Relaxed structures: P42/mnm MgF2(100) on I41/amd HfSiO4(110)

2 cells of MgF2(100) on 1 of HfSiO4(110), with [011] along [1-1-1]; the film is strained by +1.1% and −1.5% in the plane and +0.2% along its normal. The learned potential PET-MAD placed the film on the substrate, for up to three pairs of terminations. DFT then relaxed up to 6 Å on each side of the interface, with the rest of the substrate held and the rest of the film rigid, and the same atoms of each slab alone.

The interface (32 F, 8 Hf, 16 Mg, 32 O and 8 Si atoms), relaxed in r2SCAN+rVV10:
96
Lattice="5.5123 0 0 -2.2875 5.0152 0 0 0 50.4" pbc="T T F"
O 4.168 1.078 6.812
O -0.925 3.926 6.797
Si -1.143 2.507 7.594
Hf 0.467 5.013 7.855
O 3.02 2.213 8.546
O 0.192 2.814 8.564
O 1.317 0.427 9.24
O 1.898 4.593 9.251
Si 5.511 0.001 10.095
Hf 1.612 2.509 10.062
O 3.36 3.653 10.946
O -0.131 1.361 10.951
O 2.62 1.363 11.539
O 0.606 3.65 11.542
Si 2.756 0 12.404
Hf -1.144 2.508 12.404
O 4.06 0.442 13.262
O -0.835 4.574 13.262
O 0.308 2.066 13.865
O 2.916 2.949 13.865
Hf 0 0 14.723
Si 1.612 2.508 14.723
O 1.752 1.138 15.581
O 1.473 3.877 15.581
O 4.508 1.138 16.183
O -1.283 3.877 16.183
Hf 2.756 0 17.041
Si -1.144 2.508 17.041
O 3.064 2.066 17.899
O 0.16 2.949 17.899
O 1.304 0.442 18.501
O 1.921 4.574 18.501
Si 0 0 19.359
Hf 1.612 2.508 19.359
O -0.145 1.371 20.213
O 3.365 3.654 20.229
O 2.606 1.375 20.835
O 0.599 3.657 20.809
Si 2.755 0 21.675
Hf -1.133 2.507 21.691
O 4.077 0.43 22.511
O -0.815 4.561 22.561
O 0.362 2.056 23.108
O 2.947 2.928 23.191
Hf 3.207 5.014 23.953
Si 1.619 2.497 24.061
O 1.709 1.139 24.941
O 1.489 3.889 24.884
F 4.51 1.285 25.209
F -1.418 3.88 25.534
Mg 0.255 4.807 26.175
Mg 4.132 2.335 26.702
F 0.182 3.15 27.388
F 3.83 0.588 27.489
F 1.159 0.579 27.761
F 2.835 3.092 27.86
Mg 1.291 2.286 28.764
Mg 2.865 4.834 28.77
F -0.312 1.573 29.666
F 1.337 4.025 29.73
F 2.463 1.536 30.158
F -1.446 4.066 30.159
Mg 4.035 2.306 31.083
Mg 0.135 4.814 31.083
F 4.013 0.545 31.977
F 0.113 3.052 31.977
F 1.254 0.548 32.481
F 2.867 3.056 32.481
Mg 1.279 2.306 33.379
Mg 2.891 4.814 33.379
F -0.31 1.558 34.277
F 1.302 4.066 34.277
F 2.447 1.557 34.777
F -1.452 4.064 34.777
Mg 4.035 2.306 35.676
Mg 0.135 4.814 35.676
F 4.013 0.545 36.571
F 0.113 3.052 36.571
F 1.254 0.548 37.075
F 2.867 3.056 37.075
Mg 1.279 2.306 37.972
Mg 2.891 4.814 37.972
F -0.314 1.558 38.872
F 1.299 4.066 38.872
F 2.436 1.563 39.394
F -1.464 4.071 39.394
Mg 4.037 2.306 40.283
Mg 0.137 4.813 40.283
F 4.037 0.533 41.166
F 0.137 3.041 41.166
F 1.339 0.498 41.771
F 2.951 3.006 41.771
Mg 1.235 2.338 42.615
Mg 2.847 4.846 42.615
F -0.081 1.412 43.608
F 1.531 3.92 43.608

The strained slab of P42/mnm MgF2(100) alone (32 F and 16 Mg atoms), relaxed in r2SCAN+rVV10:
48
Lattice="5.5123 0 0 -2.2875 5.0152 0 0 0 32" pbc="T T F"
F 2.671 1.418 6.939
F -1.229 3.925 6.939
Mg 3.999 2.335 7.912
Mg 0.1 4.843 7.912
F 4.105 0.494 8.752
F 0.205 3.002 8.752
F 1.298 0.527 9.368
F 2.91 3.035 9.368
Mg 1.292 2.303 10.236
Mg 2.904 4.81 10.236
F -0.31 1.56 11.129
F 1.302 4.068 11.128
F 2.449 1.558 11.659
F -1.451 4.066 11.659
Mg 4.044 2.305 12.555
Mg 0.144 4.812 12.555
F 4.022 0.543 13.449
F 0.122 3.051 13.449
F 1.264 0.547 13.954
F 2.876 3.055 13.954
Mg 1.288 2.305 14.851
Mg 2.9 4.813 14.851
F -0.301 1.557 15.749
F 1.311 4.064 15.749
F 2.457 1.555 16.249
F -1.443 4.063 16.249
Mg 4.044 2.305 17.149
Mg 0.144 4.812 17.149
F 4.022 0.543 18.043
F 0.122 3.051 18.043
F 1.264 0.547 18.547
F 2.876 3.055 18.547
Mg 1.288 2.305 19.445
Mg 2.9 4.813 19.445
F -0.305 1.557 20.344
F 1.308 4.064 20.344
F 2.445 1.562 20.866
F -1.455 4.069 20.866
Mg 4.046 2.304 21.756
Mg 0.146 4.812 21.756
F 4.046 0.532 22.638
F 0.146 3.039 22.638
F 1.348 0.497 23.243
F 2.96 3.005 23.243
Mg 1.244 2.337 24.087
Mg 2.856 4.844 24.087
F -0.072 1.411 25.08
F 1.54 3.918 25.08
